Relaxed structures from a DFT study of the aqueous cleavage of the Si-C bond of SiF3-CH3 (a cluster model of a low-k organosilicate) by two HF; 3 further explicit waters, its parts already together

They can include metastable forms and fragments. Learned potentials proposed many of the starting structures.

The reactants' complex (1 C, 5 F, 11 H, 3 O and 1 Si atoms, singlet), relaxed in B3LYP-D4 in a continuum of water:
21
pbc="F F F"
F -2.403 -2.144 -1.555
Si -1.801 -0.994 -0.617
F -0.224 -1.056 -0.867
F -2.029 -1.527 0.873
C -2.545 0.628 -0.948
F 2.615 0.828 -1.287
F -0.291 1.038 1.602
O 0.731 2.175 -0.592
O 2.884 -1.261 0.479
O 1.012 -0.828 2.315
H -2.312 0.941 -1.978
H -2.151 1.378 -0.247
H -3.639 0.568 -0.835
H 2.806 -0.553 -0.196
H 0.328 1.773 0.217
H 1.809 1.39 -1.009
H 0.028 2.175 -1.261
H 2.75 -2.09 -0.006
H 1.704 -1.034 1.617
H 0.453 -1.619 2.38
H 0.274 0.211 1.914

The products' complex (1 C, 5 F, 11 H, 3 O and 1 Si atoms, singlet), relaxed in B3LYP-D4 in a continuum of water:
21
pbc="F F F"
F -0.479 -2.751 2.494
Si -0.086 -1.14 2.324
F 0.294 0.501 2.114
F -1.322 -0.953 1.263
C 0.433 -1.553 -1.574
F -0.359 -0.867 3.902
F 1.412 -1.533 1.829
O 1.74 1.683 0.15
O -0.059 2.095 -1.538
O -2.118 0.996 -0.583
H 0.292 -2.407 -0.896
H -0.543 -1.234 -1.968
H 1.088 -1.848 -2.407
H 0.89 -0.721 -1.023
H -0.219 3.054 -1.598
H 0.721 1.931 -0.844
H 1.294 1.22 0.893
H 2.399 1.056 -0.19
H -1.842 0.327 0.075
H -0.926 1.644 -1.163
H -2.61 0.502 -1.259

An intermediate (1 C, 5 F, 11 H, 3 O and 1 Si atoms, singlet), relaxed in B3LYP-D4 in a continuum of water:
21
pbc="F F F"
F -0.339 -1.421 0.553
Si -0.647 -0.743 -0.909
F 0.917 -1.275 -1.424
F -0.109 0.816 -1.119
C -1.591 -1.619 -2.242
F -2.089 -0.056 -0.214
F 0.388 1.498 2.684
O 1.838 1.671 0.589
O -1.9 1.301 2.065
O 2.979 -0.504 0.171
H -2.104 -0.875 -2.873
H -2.374 -2.249 -1.79
H -0.953 -2.244 -2.881
H 1.314 1.608 1.451
H -0.635 1.391 2.412
H 1.162 1.649 -0.127
H 2.391 0.769 0.459
H -2.404 0.822 2.744
H -2.005 0.782 1.228
H 3.818 -0.414 -0.31
H 2.344 -0.906 -0.466
